Relaxed structures: F-43m GaP(110) on F-43m ScNiBi(110)

4 cells of GaP(110) on 3 of ScNiBi(110), with [1-10] along [1-1-2]; the film is strained by −1.3% and −1.3% in the plane and +0.8% along its normal. The learned potential PET-MAD placed the film on the substrate, for up to three pairs of terminations. DFT then relaxed up to 6 Å on each side of the interface, with the rest of the substrate held and the rest of the film rigid, and the same atoms of each slab alone.

The interface (33 Bi, 40 Ga, 33 Ni, 40 P and 33 Sc atoms), relaxed in r2SCAN+rVV10:
179
Lattice="4.3807 6.1952 0 -8.7614 6.1952 0 0 0 56" pbc="T T F"
Bi -4.38 3.163 7.041
Bi 0.001 3.163 7.041
Bi -4.38 9.358 7.041
Sc -0.003 0.108 7.348
Sc -4.384 6.303 7.348
Sc -0.003 6.303 7.348
Ni -2.189 1.647 7.419
Ni -6.57 7.842 7.419
Ni -2.19 7.842 7.419
Sc -2.188 3.093 9.365
Ni -4.38 4.637 9.409
Ni 0 4.637 9.409
Bi -6.574 6.178 9.446
Bi -2.193 6.178 9.446
Bi 2.188 6.178 9.446
Sc -6.569 9.289 9.365
Sc -2.188 9.289 9.365
Ni -4.38 10.832 9.409
Sc 0 0.001 11.611
Ni -2.189 1.552 11.617
Bi -4.381 3.099 11.598
Bi 0 3.099 11.598
Sc -4.381 6.196 11.611
Sc 0 6.196 11.611
Ni -6.57 7.748 11.617
Ni -2.189 7.748 11.617
Bi -4.381 9.294 11.598
Sc -2.19 3.098 13.782
Sc 2.19 3.098 13.782
Ni -4.381 4.646 13.782
Ni 0 4.646 13.782
Bi -6.571 6.195 13.782
Bi -2.19 6.195 13.782
Bi 2.19 6.195 13.782
Sc -2.19 9.293 13.782
Ni -4.381 10.842 13.782
Sc 0 0 15.973
Ni -2.19 1.549 15.973
Bi -4.381 3.098 15.973
Bi 0 3.098 15.973
Sc -4.381 6.195 15.973
Sc 0 6.195 15.973
Ni -6.571 7.744 15.973
Ni -2.19 7.744 15.973
Bi -4.381 9.293 15.973
Sc -2.19 3.098 18.163
Sc 2.19 3.098 18.163
Ni -4.381 4.646 18.163
Ni 0 4.646 18.163
Bi -6.571 6.195 18.163
Bi -2.19 6.195 18.163
Bi 2.19 6.195 18.163
Sc -2.19 9.293 18.163
Ni -4.381 10.842 18.163
Sc 0 0 20.353
Ni -2.19 1.549 20.353
Bi -4.381 3.098 20.353
Bi 0 3.098 20.353
Sc -4.381 6.195 20.353
Sc 0 6.195 20.353
Ni -6.571 7.744 20.353
Ni -2.19 7.744 20.353
Bi -4.381 9.293 20.353
Sc -2.19 3.098 22.544
Sc 2.19 3.098 22.544
Ni -4.381 4.646 22.544
Ni 0 4.646 22.544
Bi -6.571 6.195 22.544
Bi -2.19 6.195 22.544
Bi 2.19 6.195 22.544
Sc -2.19 9.293 22.544
Ni -4.381 10.842 22.544
Ni -2.198 1.566 24.702
Bi 0.012 3.109 24.715
Sc -0.023 6.22 24.747
Sc 4.377 6.19 24.708
Ni -6.558 7.749 24.688
Bi -4.346 9.283 24.711
Bi -0.038 9.297 24.732
Sc -4.348 6.186 24.759
Ni -2.193 7.723 24.785
Sc -2.22 3.138 26.788
Bi -6.567 6.177 26.845
Sc -6.508 9.324 26.826
Ni -4.409 4.617 26.948
Ni 0.004 4.737 26.887
Bi 2.223 6.206 26.895
Ni -4.359 10.815 26.884
Sc -2.203 9.275 27.032
Bi -2.228 6.208 27.092
Bi -0.021 3.005 28.749
Ni -6.663 7.71 28.975
Bi -4.116 3.016 29.087
Ni 2.32 7.615 29.114
Bi -4.486 9.261 29.117
Sc -4.28 12.308 29.077
Sc 0.179 6.123 29.291
Ni -2.152 7.648 29.339
Sc -4.881 6.043 29.397
P 3.112 7.007 31.123
P 0.838 4.058 31.21
P -3.319 6.901 31.24
Ga -7.551 7.742 31.187
Ga 3.128 4.632 31.312
P -5.933 4.341 31.42
Ga -1.305 8.2 31.46
Ga -3.617 4.586 31.567
Ga -0.197 4.796 33.187
P -0.145 7.142 33.212
Ga 2.134 7.704 33.194
Ga -4.461 7.805 33.201
P -2.32 3.844 33.298
P -6.728 7.202 33.324
P -4.587 10.143 33.298
Ga -6.84 4.898 33.419
Ga 0.934 1.724 35.233
P 0.871 4.048 35.177
Ga -3.438 4.722 35.201
Ga 3.096 4.713 35.222
P 3.145 7.044 35.203
P -3.426 7.058 35.182
Ga -1.233 7.856 35.197
P -1.277 10.19 35.223
P -2.358 3.985 37.144
Ga -0.156 4.751 37.143
P -6.738 7.082 37.144
P -0.167 7.082 37.144
Ga -4.536 7.848 37.143
Ga 2.035 7.848 37.143
P -4.548 10.18 37.144
Ga -2.346 10.946 37.143
Ga 0.94 1.653 39.08
P 0.928 3.985 39.08
Ga -3.441 4.751 39.08
Ga 3.13 4.751 39.08
P -3.453 7.082 39.08
P 3.118 7.082 39.08
Ga -1.251 7.848 39.08
P -1.263 10.18 39.08
P -2.358 3.985 41.017
Ga -0.156 4.751 41.017
P -6.738 7.082 41.017
P -0.167 7.082 41.017
Ga -4.536 7.848 41.017
Ga 2.035 7.848 41.017
P -4.548 10.18 41.017
Ga -2.346 10.946 41.017
Ga 0.94 1.653 42.953
P 0.928 3.985 42.953
Ga -3.441 4.751 42.953
Ga 3.13 4.751 42.953
P -3.453 7.082 42.953
P 3.118 7.082 42.953
Ga -1.251 7.848 42.953
P -1.263 10.18 42.953
P -2.378 4 44.904
Ga -0.169 4.763 44.862
P -6.758 7.098 44.904
P -0.187 7.098 44.904
Ga -4.55 7.86 44.862
Ga 2.021 7.86 44.862
P -4.568 10.195 44.904
Ga -2.36 10.958 44.862
P 0.928 3.987 46.798
P -3.452 7.085 46.798
P 3.119 7.085 46.798
P -1.262 10.182 46.798
Ga 0.944 1.653 46.899
Ga -3.436 4.751 46.899
Ga 3.135 4.751 46.899
Ga -1.246 7.849 46.899
Ga -0.467 4.971 48.361
Ga -4.848 8.068 48.361
Ga 1.723 8.068 48.361
Ga -2.657 11.166 48.361
P -2.496 4.082 48.978
P -6.877 7.18 48.978
P -0.306 7.18 48.978
P -4.687 10.278 48.978

The strained slab of F-43m GaP(110) alone (40 Ga and 40 P atoms), relaxed in r2SCAN+rVV10:
80
Lattice="4.3807 6.1952 0 -8.7614 6.1952 0 0 0 32" pbc="T T F"
P -1.39 1.005 7.072
P -5.77 4.104 7.072
P 0.799 4.103 7.072
P -3.582 7.201 7.072
Ga 0.64 1.893 7.685
Ga -3.742 4.992 7.686
Ga 2.828 4.991 7.686
Ga -1.553 8.089 7.685
Ga -2.33 1.673 9.149
Ga -6.711 4.771 9.149
Ga -0.14 4.771 9.148
Ga -4.521 7.868 9.149
P -2.346 4.007 9.246
P -6.727 7.105 9.245
P -0.155 7.104 9.245
P -4.536 10.202 9.246
P -1.268 0.921 11.142
P -5.65 4.018 11.141
P 0.921 4.018 11.141
P -3.459 7.115 11.142
Ga 0.94 1.682 11.184
Ga -3.44 4.779 11.185
Ga 3.131 4.78 11.185
Ga -1.249 7.877 11.184
Ga -2.332 1.671 13.094
P -2.344 4.003 13.094
Ga -6.713 4.769 13.094
Ga -0.142 4.769 13.094
P -6.725 7.101 13.094
P -0.154 7.101 13.094
Ga -4.523 7.866 13.094
P -4.535 10.198 13.094
P -1.249 0.905 15.03
Ga 0.953 1.671 15.03
P -5.63 4.003 15.03
P 0.941 4.003 15.03
Ga -3.428 4.769 15.03
Ga 3.143 4.769 15.03
P -3.439 7.101 15.03
Ga -1.237 7.866 15.03
Ga -2.332 1.671 16.967
P -2.344 4.003 16.967
Ga -6.713 4.769 16.967
Ga -0.142 4.769 16.967
P -6.725 7.101 16.967
P -0.154 7.101 16.967
Ga -4.523 7.866 16.967
P -4.535 10.198 16.967
P -1.249 0.905 18.904
Ga 0.953 1.671 18.903
P -5.63 4.003 18.904
P 0.941 4.003 18.904
Ga -3.428 4.769 18.903
Ga 3.143 4.769 18.903
P -3.439 7.101 18.904
Ga -1.237 7.866 18.903
Ga -2.346 1.683 20.812
Ga -6.727 4.781 20.812
Ga -0.156 4.781 20.812
Ga -4.536 7.878 20.812
P -2.364 4.018 20.854
P -6.745 7.116 20.854
P -0.174 7.116 20.854
P -4.554 10.213 20.854
P -1.248 0.908 22.748
P -5.629 4.005 22.748
P 0.942 4.005 22.748
P -3.439 7.103 22.748
Ga 0.958 1.672 22.849
Ga -3.423 4.769 22.849
Ga 3.148 4.769 22.849
Ga -1.233 7.867 22.849
Ga -2.644 1.891 24.312
Ga -7.025 4.989 24.312
Ga -0.454 4.989 24.312
Ga -4.834 8.086 24.312
P -2.483 4.101 24.928
P -6.863 7.198 24.928
P -0.292 7.198 24.928
P -4.673 10.296 24.928
